Relaxed point defects in Er3NiPd (R3)

Each is one defect in a periodic cell, named by the atoms that it adds and removes. Nearby atoms may have rearranged, and its site needn't be the most stable one. Unless it was free, the lattice is the bulk crystal's, which may come from another functional.

One interstitial H atom (Er27HNi9Pd9, net moment 0.7 μB), relaxed in r2SCAN with the lattice free:
46
Lattice="-8.5248 0 0 4.2624 7.3827 0 0 0 -15.9692" pbc="T T T"
Er -4.262 7.378 -15.962
Er -0.903 3.038 -14.807
Er 2.08 5.075 -14.807
Er -1.175 6.64 -14.807
Ni -2.407 0.422 -14.394
Ni -6.951 1.868 -14.394
Ni -3.427 5.08 -14.394
Er -4.262 2.457 -14.017
Er -4.262 7.378 -12.767
Pd -5.833 0.592 -12.275
Pd -1.861 2.028 -12.275
Pd -5.091 4.75 -12.275
Er 1.1 3.16 -11.828
Er -2.07 4.845 -11.828
Er 0.973 6.748 -11.828
H 0.001 4.918 -11.06
Er -4.262 2.457 -10.629
Er -6.485 0.199 -9.46
Er -1.195 1.66 -9.46
Er -5.105 5.51 -9.46
Ni -3.434 0.187 -9.069
Ni -6.641 2.875 -9.069
Ni -2.71 4.309 -9.069
Er 0.001 4.918 -8.84
Er -4.262 2.457 -7.436
Pd -1.572 3.083 -6.976
Pd 2.376 4.473 -6.976
Pd -0.801 7.197 -6.976
Er 0.954 1.86 -6.521
Er -3.123 5.621 -6.521
Er 2.172 7.271 -6.521
Er 0.001 4.918 -5.367
Er -5.175 0.572 -4.169
Er -2.173 2.608 -4.169
Er -5.437 4.19 -4.169
Ni 0.85 2.618 -3.785
Ni -2.415 5.332 -3.785
Ni 1.568 6.803 -3.785
Er -4.262 7.378 -3.386
Er 0.001 4.918 -2.182
Pd -0.822 2.291 -1.644
Pd 2.687 5.519 -1.644
Pd -1.863 6.943 -1.644
Er -3.128 0.665 -1.185
Er -6.38 2.37 -1.185
Er -3.277 4.334 -1.185
